Relaxed surfaces of Ti8O13 (R-3)

Miller indices refer to the conventional cell with roughly a = 7.7 Å, c = 14.0 Å. A slab's termination, or an adsorbate's site, needn't be the most stable one. Unless it was free, the lattice is the bulk crystal's, which may come from another functional.

A (11-23) slab (78 O and 48 Ti atoms, net moment 2 μB), relaxed in r2SCAN+U with the first 42 atoms held:
126
Lattice="13.0699 0 0 -4.7821 12.831 0 0 0 23.1509" pbc="T T F"
O -0.909 12.677 6.106
O 5.661 12.792 6.149
O 6.466 1.33 6.334
O 2.58 2.435 6.291
O -0.12 1.181 6.356
O 9.236 2.48 6.486
Ti 4.357 1.793 6.565
Ti 10.975 1.77 6.693
O -1.143 3.409 6.661
O 5.32 3.569 6.759
O 1.026 4.772 6.833
Ti 0.89 2.758 6.861
Ti 7.484 2.793 6.921
O 7.499 4.82 6.883
O 3.966 6.293 6.917
O 10.422 6.343 6.862
O -1.118 9.877 7.196
O 5.393 9.914 7.201
Ti -0.904 5.277 7.337
Ti 5.583 5.253 7.327
Ti 2.002 6.309 7.327
Ti 8.56 6.357 7.31
O -0.06 7.265 7.419
O 6.459 7.261 7.413
Ti -2.031 8.174 7.394
Ti 4.497 8.201 7.395
O 2.483 8.422 7.466
O 9.008 8.478 7.491
Ti 0.743 9.293 7.593
Ti 7.287 9.33 7.602
Ti -0.971 11.893 7.621
Ti 5.516 11.898 7.651
Ti 0.277 0.239 8.024
Ti 6.722 0.264 8.006
O 0.968 11.269 7.966
O 7.456 11.307 7.969
O -2.789 12.224 8.224
O 3.734 12.247 8.199
O 4.681 0.835 8.293
O 11.157 0.968 8.341
O 0.892 2.124 8.569
O 7.415 2.131 8.596
O 5.622 5.165 9.113
O -0.913 5.161 9.152
O 1.781 6.529 9.293
O 8.317 6.559 9.294
O -2.002 7.889 9.349
O 4.556 7.903 9.337
Ti -0.297 7.079 9.542
Ti 6.254 7.1 9.538
O 0.6 8.923 9.561
O 7.126 8.948 9.558
Ti 2.659 8.367 9.682
Ti 9.194 8.397 9.695
O 5.712 11.784 9.894
O -3.743 10.279 10.041
O 2.817 10.258 10.004
O -0.806 11.764 9.989
Ti 0.869 10.815 10.101
Ti 7.405 10.854 10.087
Ti 3.761 11.893 10.243
O 13.062 0.006 10.336
Ti -2.755 11.913 10.298
O 1.762 12.817 10.338
Ti 4.525 0.907 10.37
Ti 11.056 0.928 10.439
Ti 0.89 2.004 10.58
Ti 7.42 1.978 10.608
O 5.494 2.549 10.639
O 2.571 1.06 10.717
O 12.022 2.56 10.685
O 9.108 1.036 10.764
Ti -0.894 4.447 11.022
Ti 5.64 4.428 10.994
O 1.166 3.894 11.132
O 7.711 3.881 11.127
Ti 2.063 5.739 11.163
Ti 8.583 5.729 11.159
O 3.765 4.929 11.345
O 10.282 4.928 11.362
O -0.014 6.287 11.411
O 6.52 6.27 11.398
O 2.685 7.655 11.554
O 9.217 7.67 11.584
O 0.884 10.686 12.119
O 7.333 10.67 12.083
O 3.667 11.854 12.339
O 4.556 0.605 12.449
O -2.886 11.97 12.376
O 11.071 0.587 12.473
O 0.811 1.541 12.71
O 7.364 1.515 12.712
Ti 1.49 12.578 12.652
Ti 8.158 12.564 12.69
Ti 2.755 0.909 13.032
Ti 9.329 0.905 13.023
Ti 1.024 3.517 13.096
Ti 7.554 3.477 13.084
O 5.83 4.334 13.174
O -0.719 4.393 13.233
Ti 3.8 4.631 13.299
Ti 10.332 4.621 13.302
O 1.835 5.537 13.284
O 8.375 5.568 13.278
Ti -0.236 6.502 13.379
Ti 6.286 6.455 13.381
Ti 2.681 7.531 13.371
Ti 9.263 7.592 13.369
O 2.888 2.924 13.487
O 9.438 2.914 13.489
Ti 7.296 10.02 13.744
O -2.207 6.538 13.782
O 4.428 6.461 13.839
O 7.355 7.996 13.816
Ti 0.902 10.046 13.826
O 0.75 8.026 13.86
O 9.532 9.295 13.921
O 2.898 9.401 14.049
Ti 3.843 11.061 13.994
Ti -2.522 11.014 14.098
O 5.561 10.292 14.202
O 8.234 11.548 14.292
O 1.888 11.64 14.327
O -0.774 10.339 14.435
O 9.185 0.006 14.536
O 2.687 0.074 14.551

A (11-23) slab with OH added as an adsorbate (1 H, 79 O and 48 Ti atoms, net moment 1 μB), relaxed in r2SCAN+U with the first 42 atoms held:
128
Lattice="13.0699 0 0 -4.7821 12.831 0 0 0 23.1509" pbc="T T F"
O -0.909 12.677 6.106
O 5.661 12.792 6.149
O 6.466 1.33 6.334
O 2.58 2.435 6.291
O -0.12 1.181 6.356
O 9.236 2.48 6.486
Ti 4.357 1.793 6.565
Ti 10.975 1.77 6.693
O -1.143 3.409 6.661
O 5.32 3.569 6.759
O 1.026 4.772 6.833
Ti 0.89 2.758 6.861
Ti 7.484 2.793 6.921
O 7.499 4.82 6.883
O 3.966 6.293 6.917
O 10.422 6.343 6.862
O -1.118 9.877 7.196
O 5.393 9.914 7.201
Ti -0.904 5.277 7.337
Ti 5.583 5.253 7.327
Ti 2.002 6.309 7.327
Ti 8.56 6.357 7.31
O -0.06 7.265 7.419
O 6.459 7.261 7.413
Ti -2.031 8.174 7.394
Ti 4.497 8.201 7.395
O 2.483 8.422 7.466
O 9.008 8.478 7.491
Ti 0.743 9.293 7.593
Ti 7.287 9.33 7.602
Ti -0.971 11.893 7.621
Ti 5.516 11.898 7.651
Ti 0.277 0.239 8.024
Ti 6.722 0.264 8.006
O 0.968 11.269 7.966
O 7.456 11.307 7.969
O -2.789 12.224 8.224
O 3.734 12.247 8.199
O 4.681 0.835 8.293
O 11.157 0.968 8.341
O 0.892 2.124 8.569
O 7.415 2.131 8.596
O 5.619 5.161 9.113
O -0.912 5.161 9.151
O 1.78 6.535 9.294
O 8.312 6.55 9.286
O 4.55 7.903 9.337
O -1.988 7.904 9.35
Ti -0.299 7.078 9.546
Ti 6.251 7.096 9.538
O 0.602 8.931 9.562
O 7.118 8.942 9.562
Ti 2.657 8.373 9.678
Ti 9.193 8.379 9.682
O 5.714 11.791 9.929
O -3.734 10.274 9.999
O 2.82 10.27 10.024
O -0.806 11.755 9.969
Ti 0.882 10.831 10.067
Ti 7.405 10.84 10.079
O 0.001 0 10.334
Ti -2.758 11.892 10.263
Ti 3.754 11.908 10.307
O 1.753 12.826 10.335
Ti 4.532 0.9 10.374
Ti 11.052 0.931 10.424
Ti 0.896 1.998 10.582
Ti 7.401 1.989 10.602
O 5.472 2.551 10.641
O 12.026 2.544 10.679
O 2.578 1.033 10.765
O 9.086 1.049 10.764
Ti -0.893 4.444 11.027
Ti 5.631 4.443 11.007
O 1.173 3.884 11.129
O 7.689 3.88 11.118
Ti 2.049 5.747 11.172
Ti 8.594 5.732 11.153
O 10.279 4.898 11.344
O 3.752 4.938 11.352
O -0.024 6.271 11.417
O 6.515 6.271 11.393
O 9.214 7.644 11.548
O 2.653 7.668 11.551
O 7.463 10.696 12.084
O 0.886 10.771 12.091
O -2.881 11.862 12.341
O 4.581 0.564 12.448
O 11.071 0.562 12.466
O 3.532 11.971 12.453
O 0.844 1.515 12.706
O 7.28 1.509 12.741
Ti 1.556 12.606 12.684
Ti 8.044 12.579 12.652
Ti 9.27 0.882 13.04
Ti 2.777 0.952 13.02
Ti 1.023 3.505 13.094
Ti 7.551 3.515 13.083
O -0.715 4.321 13.211
O 5.807 4.349 13.182
Ti 10.336 4.619 13.298
Ti 3.795 4.669 13.306
O 1.821 5.546 13.295
O 8.356 5.521 13.275
Ti -0.252 6.486 13.399
Ti 6.279 6.504 13.377
Ti 9.208 7.523 13.364
Ti 2.649 7.603 13.368
O 2.915 2.906 13.476
O 9.401 2.895 13.462
O -2.129 6.448 13.833
O 4.396 6.504 13.81
O 0.71 8.077 13.848
Ti 7.447 10.034 13.77
Ti 0.81 10.065 13.755
O 7.292 8.039 13.862
O 2.786 9.539 13.931
O 9.432 9.415 13.991
Ti -2.671 11.063 13.991
O -0.976 10.348 14.188
O 5.662 10.335 14.197
Ti 3.976 10.996 14.344
O 8.385 11.623 14.328
O 1.495 11.827 14.274
O 2.628 0.052 14.517
O 9.209 0.103 14.581
O 3.626 10.917 16.141
H 3.672 11.765 16.591

A (11-23) slab with OH added as an adsorbate (1 H, 79 O and 48 Ti atoms, net moment 1 μB), relaxed in r2SCAN+U with the first 42 atoms held:
128
Lattice="13.0699 0 0 -4.7821 12.831 0 0 0 23.1509" pbc="T T F"
O -0.909 12.677 6.106
O 5.661 12.792 6.149
O 6.466 1.33 6.334
O 2.58 2.435 6.291
O -0.12 1.181 6.356
O 9.236 2.48 6.486
Ti 4.357 1.793 6.565
Ti 10.975 1.77 6.693
O -1.143 3.409 6.661
O 5.32 3.569 6.759
O 1.026 4.772 6.833
Ti 0.89 2.758 6.861
Ti 7.484 2.793 6.921
O 7.499 4.82 6.883
O 3.966 6.293 6.917
O 10.422 6.343 6.862
O -1.118 9.877 7.196
O 5.393 9.914 7.201
Ti -0.904 5.277 7.337
Ti 5.583 5.253 7.327
Ti 2.002 6.309 7.327
Ti 8.56 6.357 7.31
O -0.06 7.265 7.419
O 6.459 7.261 7.413
Ti -2.031 8.174 7.394
Ti 4.497 8.201 7.395
O 2.483 8.422 7.466
O 9.008 8.478 7.491
Ti 0.743 9.293 7.593
Ti 7.287 9.33 7.602
Ti -0.971 11.893 7.621
Ti 5.516 11.898 7.651
Ti 0.277 0.239 8.024
Ti 6.722 0.264 8.006
O 0.968 11.269 7.966
O 7.456 11.307 7.969
O -2.789 12.224 8.224
O 3.734 12.247 8.199
O 4.681 0.835 8.293
O 11.157 0.968 8.341
O 0.892 2.124 8.569
O 7.415 2.131 8.596
O 5.624 5.176 9.115
O -0.93 5.164 9.154
O 1.755 6.465 9.307
O 8.309 6.555 9.289
O 4.518 7.919 9.332
O -1.957 7.938 9.358
Ti -0.288 7.055 9.549
Ti 6.265 7.102 9.55
O 0.732 8.898 9.55
O 7.112 8.941 9.564
Ti 9.203 8.374 9.691
Ti 2.677 8.278 9.767
O -3.75 10.276 9.996
O -0.781 11.739 9.981
O 5.632 11.739 9.954
O 2.909 10.306 10.06
Ti 0.92 10.823 10.084
Ti 7.404 10.832 10.103
O 1.837 12.812 10.216
Ti -2.746 11.886 10.272
Ti 3.751 11.894 10.342
O 8.272 12.821 10.326
Ti 4.542 0.888 10.374
Ti 11.06 0.949 10.419
Ti 0.905 1.993 10.585
Ti 7.426 2.004 10.596
O 5.481 2.54 10.631
O 9.119 1.082 10.708
O 12.036 2.55 10.667
O 2.583 1.018 10.751
Ti -0.894 4.442 11.04
Ti 5.633 4.43 11.01
O 1.172 3.87 11.147
O 7.692 3.892 11.128
Ti 2.046 5.73 11.196
Ti 8.593 5.739 11.169
O 10.282 4.914 11.349
O 3.758 4.942 11.364
O -0.019 6.269 11.431
O 6.506 6.273 11.397
O 2.657 7.655 11.605
O 9.213 7.654 11.554
O 0.915 10.683 12.083
O 7.415 10.693 12.102
O 3.561 11.978 12.236
O -2.886 11.846 12.343
O 4.565 0.559 12.445
O 11.082 0.574 12.45
O 0.846 1.503 12.699
O 7.343 1.537 12.689
Ti 1.54 12.56 12.704
Ti 8.038 12.572 12.67
Ti 2.776 0.931 13.029
Ti 9.261 0.898 12.998
Ti 1.021 3.489 13.113
Ti 7.565 3.507 13.093
O -0.716 4.314 13.216
O 5.819 4.333 13.177
Ti 3.802 4.636 13.317
Ti 10.34 4.628 13.307
O 1.823 5.501 13.322
O 8.358 5.533 13.285
Ti -0.242 6.485 13.426
Ti 6.289 6.491 13.393
Ti 2.669 7.527 13.437
Ti 9.206 7.535 13.376
O 2.915 2.881 13.489
O 9.429 2.898 13.47
O -2.127 6.455 13.84
Ti 0.889 10.05 13.771
Ti 7.402 10.051 13.806
O 4.411 6.454 13.862
O 0.746 8.03 13.922
O 7.279 8.043 13.864
O 2.872 9.43 13.922
O 9.416 9.418 14.019
Ti -2.636 11.031 13.993
O -0.949 10.361 14.178
O 5.639 10.352 14.291
O 8.367 11.628 14.331
O 1.765 11.625 14.378
O 2.626 0.033 14.525
O 9.122 0.042 14.492
Ti 3.903 10.941 14.514
O 3.725 10.763 16.311
H 2.975 11.224 16.7

A (11-23) slab with OH added as an adsorbate (1 H, 79 O and 48 Ti atoms, net moment 1 μB), relaxed in r2SCAN+U with the first 42 atoms held:
128
Lattice="13.0699 0 0 -4.7821 12.831 0 0 0 23.1509" pbc="T T F"
O -0.909 12.677 6.106
O 5.661 12.792 6.149
O 6.466 1.33 6.334
O 2.58 2.435 6.291
O -0.12 1.181 6.356
O 9.236 2.48 6.486
Ti 4.357 1.793 6.565
Ti 10.975 1.77 6.693
O -1.143 3.409 6.661
O 5.32 3.569 6.759
O 1.026 4.772 6.833
Ti 0.89 2.758 6.861
Ti 7.484 2.793 6.921
O 7.499 4.82 6.883
O 3.966 6.293 6.917
O 10.422 6.343 6.862
O -1.118 9.877 7.196
O 5.393 9.914 7.201
Ti -0.904 5.277 7.337
Ti 5.583 5.253 7.327
Ti 2.002 6.309 7.327
Ti 8.56 6.357 7.31
O -0.06 7.265 7.419
O 6.459 7.261 7.413
Ti -2.031 8.174 7.394
Ti 4.497 8.201 7.395
O 2.483 8.422 7.466
O 9.008 8.478 7.491
Ti 0.743 9.293 7.593
Ti 7.287 9.33 7.602
Ti -0.971 11.893 7.621
Ti 5.516 11.898 7.651
Ti 0.277 0.239 8.024
Ti 6.722 0.264 8.006
O 0.968 11.269 7.966
O 7.456 11.307 7.969
O -2.789 12.224 8.224
O 3.734 12.247 8.199
O 4.681 0.835 8.293
O 11.157 0.968 8.341
O 0.892 2.124 8.569
O 7.415 2.131 8.596
O 5.616 5.169 9.112
O -0.92 5.18 9.154
O 8.308 6.55 9.287
O 1.754 6.573 9.296
O 4.546 7.932 9.34
O -1.98 7.922 9.354
Ti 6.251 7.102 9.544
Ti -0.313 7.077 9.562
O 7.12 8.941 9.563
O 0.574 9.033 9.596
Ti 2.662 8.373 9.695
Ti 9.188 8.37 9.691
O 5.719 11.787 9.922
O -3.725 10.268 10.001
O 2.793 10.289 9.991
O -0.775 11.706 9.961
Ti 0.892 10.827 10.126
Ti 7.411 10.838 10.085
O 1.741 12.783 10.246
Ti -2.759 11.887 10.264
Ti 3.775 11.921 10.302
O -4.774 12.827 10.317
Ti 4.541 0.902 10.378
Ti 11.057 0.931 10.426
Ti 0.9 1.988 10.582
Ti 7.416 2 10.603
O 5.472 2.543 10.629
O 2.579 1.008 10.731
O 9.09 1.046 10.727
O 12.026 2.545 10.668
Ti -0.9 4.435 11.035
Ti 5.629 4.439 11.007
O 1.167 3.873 11.126
O 7.687 3.88 11.126
Ti 2.041 5.733 11.17
Ti 8.589 5.732 11.165
O 3.746 4.926 11.332
O 10.276 4.902 11.344
O -0.029 6.271 11.42
O 6.505 6.268 11.392
O 2.639 7.649 11.533
O 9.206 7.645 11.553
O 0.866 10.642 11.999
O 7.439 10.692 12.084
O -2.89 11.85 12.336
O 4.554 0.525 12.433
O 3.528 11.956 12.403
O 11.061 0.562 12.458
O 0.842 1.501 12.692
O 7.303 1.524 12.703
Ti 1.552 12.537 12.651
Ti 8.018 12.574 12.663
Ti 2.772 0.922 13.022
Ti 9.23 0.869 13.038
Ti 1.02 3.488 13.092
Ti 7.552 3.501 13.094
O -0.719 4.313 13.204
O 5.806 4.338 13.172
Ti 3.792 4.642 13.291
Ti 10.329 4.618 13.301
O 1.819 5.51 13.281
O 8.349 5.529 13.281
Ti -0.251 6.48 13.417
Ti 6.277 6.494 13.383
Ti 9.198 7.529 13.375
Ti 2.656 7.553 13.369
O 2.913 2.882 13.467
O 9.405 2.903 13.469
O -2.133 6.449 13.834
O 4.392 6.47 13.816
O 2.831 9.458 13.832
Ti 0.849 10.043 13.758
Ti 7.397 10.048 13.781
O 0.738 8.025 13.913
O 7.271 8.041 13.859
O 9.409 9.414 14.005
Ti -2.667 11.034 13.983
O -0.974 10.336 14.139
O 5.62 10.357 14.204
O 1.649 11.644 14.345
O 8.359 11.623 14.325
Ti 3.9 10.98 14.374
O 2.618 0.03 14.52
O 9.143 0.097 14.569
O 3.657 10.793 16.172
H 3.062 11.426 16.588

A (11-23) slab with OH added as an adsorbate (1 H, 79 O and 48 Ti atoms, net moment 1 μB), relaxed in r2SCAN+U with the first 42 atoms held:
128
Lattice="13.0699 0 0 -4.7821 12.831 0 0 0 23.1509" pbc="T T F"
O -0.909 12.677 6.106
O 5.661 12.792 6.149
O 6.466 1.33 6.334
O 2.58 2.435 6.291
O -0.12 1.181 6.356
O 9.236 2.48 6.486
Ti 4.357 1.793 6.565
Ti 10.975 1.77 6.693
O -1.143 3.409 6.661
O 5.32 3.569 6.759
O 1.026 4.772 6.833
Ti 0.89 2.758 6.861
Ti 7.484 2.793 6.921
O 7.499 4.82 6.883
O 3.966 6.293 6.917
O 10.422 6.343 6.862
O -1.118 9.877 7.196
O 5.393 9.914 7.201
Ti -0.904 5.277 7.337
Ti 5.583 5.253 7.327
Ti 2.002 6.309 7.327
Ti 8.56 6.357 7.31
O -0.06 7.265 7.419
O 6.459 7.261 7.413
Ti -2.031 8.174 7.394
Ti 4.497 8.201 7.395
O 2.483 8.422 7.466
O 9.008 8.478 7.491
Ti 0.743 9.293 7.593
Ti 7.287 9.33 7.602
Ti -0.971 11.893 7.621
Ti 5.516 11.898 7.651
Ti 0.277 0.239 8.024
Ti 6.722 0.264 8.006
O 0.968 11.269 7.966
O 7.456 11.307 7.969
O -2.789 12.224 8.224
O 3.734 12.247 8.199
O 4.681 0.835 8.293
O 11.157 0.968 8.341
O 0.892 2.124 8.569
O 7.415 2.131 8.596
O 5.621 5.161 9.115
O -0.912 5.164 9.151
O 1.78 6.535 9.295
O 8.312 6.552 9.287
O 4.541 7.887 9.335
O -1.988 7.905 9.351
Ti -0.298 7.081 9.544
Ti 6.253 7.096 9.534
O 0.609 8.93 9.556
O 7.114 8.943 9.561
Ti 2.657 8.38 9.687
Ti 9.192 8.382 9.682
O 5.719 11.79 9.926
O -3.736 10.274 10.003
O 2.818 10.262 10.042
O -0.81 11.754 9.958
Ti 0.875 10.834 10.08
Ti 7.405 10.841 10.082
O 0 0.001 10.336
Ti -2.756 11.892 10.257
Ti 3.767 11.904 10.314
O 1.757 12.825 10.345
Ti 4.525 0.905 10.386
Ti 11.051 0.935 10.421
Ti 0.891 1.993 10.58
Ti 7.413 1.992 10.607
O 2.571 1.031 10.746
O 9.099 1.051 10.74
O 5.481 2.557 10.652
O 12.026 2.552 10.673
Ti -0.895 4.444 11.022
Ti 5.636 4.438 11.003
O 1.178 3.884 11.122
O 7.691 3.892 11.132
Ti 2.041 5.725 11.161
Ti 8.595 5.741 11.157
O 10.283 4.915 11.347
O 3.757 4.942 11.355
O -0.02 6.277 11.418
O 6.517 6.287 11.392
O 2.661 7.654 11.56
O 9.209 7.658 11.554
O 0.813 10.674 12.079
O 7.453 10.703 12.093
O -2.868 11.859 12.341
O 4.535 0.595 12.453
O 11.082 0.594 12.47
O 3.655 11.956 12.458
Ti 8.037 12.597 12.649
O 0.835 1.519 12.7
O 7.334 1.54 12.719
Ti 1.611 12.566 12.689
Ti 2.804 0.914 13.007
Ti 9.266 0.882 13.04
Ti 1.019 3.483 13.083
Ti 7.562 3.528 13.096
O -0.703 4.339 13.207
O 5.81 4.404 13.2
Ti 3.782 4.64 13.297
Ti 10.338 4.639 13.302
O 8.363 5.549 13.281
O 1.835 5.564 13.276
Ti 2.742 7.653 13.35
Ti -0.231 6.459 13.402
Ti 6.284 6.515 13.357
Ti 9.204 7.539 13.368
O 2.908 2.922 13.482
O 9.412 2.934 13.481
O 3.015 9.38 13.747
Ti 0.765 10.034 13.734
O -2.106 6.476 13.826
O 4.33 6.566 13.765
O 0.854 8.007 13.848
O 7.264 8.047 13.846
Ti 7.459 10.053 13.782
O 9.403 9.415 14.029
Ti -2.678 11.075 13.993
O -1.002 10.268 14.162
O 5.699 10.39 14.276
Ti 4.015 11.044 14.341
O 1.603 11.594 14.309
O 8.403 11.641 14.324
O 2.655 0.006 14.527
O 9.198 0.119 14.601
O 3.609 10.813 16.107
H 2.94 11.395 16.482

A (11-23) slab with OH added as an adsorbate (1 H, 79 O and 48 Ti atoms, net moment 1 μB), relaxed in r2SCAN+U with the first 42 atoms held:
128
Lattice="13.0699 0 0 -4.7821 12.831 0 0 0 23.1509" pbc="T T F"
O -0.909 12.677 6.106
O 5.661 12.792 6.149
O 6.466 1.33 6.334
O 2.58 2.435 6.291
O -0.12 1.181 6.356
O 9.236 2.48 6.486
Ti 4.357 1.793 6.565
Ti 10.975 1.77 6.693
O -1.143 3.409 6.661
O 5.32 3.569 6.759
O 1.026 4.772 6.833
Ti 0.89 2.758 6.861
Ti 7.484 2.793 6.921
O 7.499 4.82 6.883
O 3.966 6.293 6.917
O 10.422 6.343 6.862
O -1.118 9.877 7.196
O 5.393 9.914 7.201
Ti -0.904 5.277 7.337
Ti 5.583 5.253 7.327
Ti 2.002 6.309 7.327
Ti 8.56 6.357 7.31
O -0.06 7.265 7.419
O 6.459 7.261 7.413
Ti -2.031 8.174 7.394
Ti 4.497 8.201 7.395
O 2.483 8.422 7.466
O 9.008 8.478 7.491
Ti 0.743 9.293 7.593
Ti 7.287 9.33 7.602
Ti -0.971 11.893 7.621
Ti 5.516 11.898 7.651
Ti 0.277 0.239 8.024
Ti 6.722 0.264 8.006
O 0.968 11.269 7.966
O 7.456 11.307 7.969
O -2.789 12.224 8.224
O 3.734 12.247 8.199
O 4.681 0.835 8.293
O 11.157 0.968 8.341
O 0.892 2.124 8.569
O 7.415 2.131 8.596
O 5.617 5.162 9.115
O -0.915 5.162 9.151
O 1.779 6.533 9.295
O 8.312 6.552 9.288
O 4.543 7.885 9.334
O -1.989 7.904 9.351
Ti -0.3 7.078 9.543
Ti 6.254 7.097 9.534
O 0.61 8.925 9.556
O 7.116 8.943 9.562
Ti 2.66 8.377 9.685
Ti 9.193 8.383 9.683
O 5.717 11.792 9.926
O -3.736 10.275 10.005
O 2.824 10.26 10.028
O -0.806 11.759 9.974
Ti 0.877 10.826 10.07
Ti 7.403 10.842 10.084
O 0.003 0 10.338
O 6.542 -0.001 10.315
Ti -2.756 11.893 10.263
Ti 3.755 11.91 10.31
Ti 4.537 0.902 10.383
Ti 11.05 0.93 10.423
Ti 0.893 1.99 10.581
Ti 7.412 1.998 10.608
O 5.471 2.56 10.649
O 9.095 1.052 10.742
O 12.027 2.548 10.677
O 2.578 1.035 10.767
Ti -0.901 4.441 11.023
Ti 5.629 4.442 11.003
O 1.172 3.88 11.127
O 7.68 3.894 11.142
Ti 2.035 5.725 11.162
Ti 8.591 5.743 11.161
O 10.28 4.915 11.349
O 3.752 4.944 11.36
O -0.023 6.275 11.418
O 6.514 6.29 11.393
O 2.662 7.651 11.559
O 9.209 7.659 11.554
O 0.879 10.687 12.079
O 7.445 10.704 12.093
O -2.874 11.865 12.343
O 3.584 11.968 12.447
O 4.558 0.58 12.469
O 11.066 0.587 12.469
O 0.838 1.518 12.708
O 7.321 1.55 12.721
Ti 1.554 12.546 12.681
Ti 8.02 12.596 12.656
Ti 2.785 0.931 13.016
Ti 9.235 0.884 13.032
Ti 1.01 3.492 13.089
Ti 7.554 3.524 13.106
O -0.711 4.34 13.21
O 5.805 4.407 13.206
Ti 3.782 4.64 13.301
Ti 10.332 4.639 13.304
O 1.829 5.553 13.277
O 8.359 5.553 13.285
Ti -0.238 6.47 13.401
Ti 6.283 6.518 13.361
Ti 9.202 7.544 13.369
Ti 2.74 7.646 13.35
O 2.908 2.912 13.48
O 9.409 2.932 13.48
O 3.022 9.359 13.749
O -2.11 6.479 13.827
O 4.324 6.558 13.769
O 0.849 8.013 13.846
O 7.261 8.057 13.848
Ti 0.805 10.052 13.756
Ti 7.43 10.065 13.787
O 9.412 9.424 14.025
Ti -2.676 11.065 13.99
O -0.974 10.318 14.168
O 5.672 10.417 14.259
O 8.393 11.647 14.323
Ti 3.966 11.06 14.378
O 1.722 11.54 14.373
O 2.639 0.031 14.525
O 9.176 0.123 14.594
O 3.66 10.759 16.155
H 2.884 11.21 16.506

A (11-23) slab with OH added as an adsorbate (1 H, 79 O and 48 Ti atoms, net moment 1 μB), relaxed in r2SCAN+U with the first 42 atoms held:
128
Lattice="13.0699 0 0 -4.7821 12.831 0 0 0 23.1509" pbc="T T F"
O -0.909 12.677 6.106
O 5.661 12.792 6.149
O 6.466 1.33 6.334
O 2.58 2.435 6.291
O -0.12 1.181 6.356
O 9.236 2.48 6.486
Ti 4.357 1.793 6.565
Ti 10.975 1.77 6.693
O -1.143 3.409 6.661
O 5.32 3.569 6.759
O 1.026 4.772 6.833
Ti 0.89 2.758 6.861
Ti 7.484 2.793 6.921
O 7.499 4.82 6.883
O 3.966 6.293 6.917
O 10.422 6.343 6.862
O -1.118 9.877 7.196
O 5.393 9.914 7.201
Ti -0.904 5.277 7.337
Ti 5.583 5.253 7.327
Ti 2.002 6.309 7.327
Ti 8.56 6.357 7.31
O -0.06 7.265 7.419
O 6.459 7.261 7.413
Ti -2.031 8.174 7.394
Ti 4.497 8.201 7.395
O 2.483 8.422 7.466
O 9.008 8.478 7.491
Ti 0.743 9.293 7.593
Ti 7.287 9.33 7.602
Ti -0.971 11.893 7.621
Ti 5.516 11.898 7.651
Ti 0.277 0.239 8.024
Ti 6.722 0.264 8.006
O 0.968 11.269 7.966
O 7.456 11.307 7.969
O -2.789 12.224 8.224
O 3.734 12.247 8.199
O 4.681 0.835 8.293
O 11.157 0.968 8.341
O 0.892 2.124 8.569
O 7.415 2.131 8.596
O 5.615 5.156 9.109
O -0.911 5.163 9.15
O 1.781 6.535 9.291
O 8.316 6.544 9.28
O -1.987 7.9 9.347
O 4.554 7.902 9.338
Ti -0.294 7.08 9.549
Ti 6.252 7.095 9.537
O 0.603 8.937 9.563
O 7.118 8.937 9.562
Ti 2.657 8.372 9.69
Ti 9.196 8.38 9.682
O 5.714 11.797 9.925
O -3.737 10.268 9.999
O 2.817 10.275 10.032
O -0.808 11.755 9.951
Ti 0.876 10.829 10.092
Ti 7.403 10.84 10.081
O 6.554 0.06 10.301
Ti -2.761 11.885 10.265
Ti 3.758 11.903 10.306
O 8.281 12.829 10.325
Ti 4.494 0.899 10.382
Ti 11.055 0.931 10.416
O 9.075 1.107 10.638
Ti 0.881 1.992 10.582
Ti 7.42 1.998 10.56
O 5.515 2.538 10.598
O 2.562 1.026 10.721
O 12.009 2.548 10.667
O 7.732 3.786 11.041
Ti -0.889 4.447 11.027
Ti 5.622 4.421 10.992
O 1.167 3.873 11.126
Ti 8.616 5.732 11.14
Ti 2.051 5.727 11.165
O 3.758 4.891 11.338
O 10.275 4.877 11.342
O 6.538 6.216 11.371
O -0.017 6.267 11.417
O 2.667 7.633 11.542
O 9.225 7.622 11.543
O 0.834 10.7 12.086
O 7.458 10.703 12.078
O -2.884 11.859 12.342
O 4.518 0.63 12.434
O 11.058 0.563 12.448
O 3.637 11.984 12.424
O 7.33 1.562 12.566
O 0.823 1.509 12.692
Ti 1.573 12.583 12.701
Ti 8.046 12.578 12.657
Ti 2.78 0.914 13.03
Ti 9.267 0.845 13.057
Ti 1.026 3.489 13.094
Ti 7.571 3.517 13.062
O -0.711 4.319 13.209
O 5.82 4.313 13.152
Ti 3.796 4.629 13.299
Ti 10.346 4.613 13.306
O 1.834 5.519 13.284
O 8.35 5.504 13.259
Ti -0.243 6.478 13.408
Ti 6.285 6.483 13.364
Ti 9.205 7.527 13.37
Ti 2.667 7.556 13.368
O 2.898 2.9 13.498
O 9.394 2.91 13.487
O -2.133 6.444 13.828
O 4.415 6.461 13.807
O 7.275 8.024 13.84
Ti 0.819 10.043 13.753
Ti 7.42 10.042 13.769
O 0.742 8.025 13.887
O 2.834 9.48 13.88
O 9.396 9.405 14.001
Ti -2.66 11.04 13.995
O -1.005 10.292 14.167
O 5.643 10.345 14.179
Ti 3.929 10.969 14.343
O 8.357 11.617 14.326
O 1.549 11.687 14.312
O 2.633 0.006 14.536
O 9.151 0.126 14.611
O 3.676 10.857 16.147
H 3.693 11.689 16.629
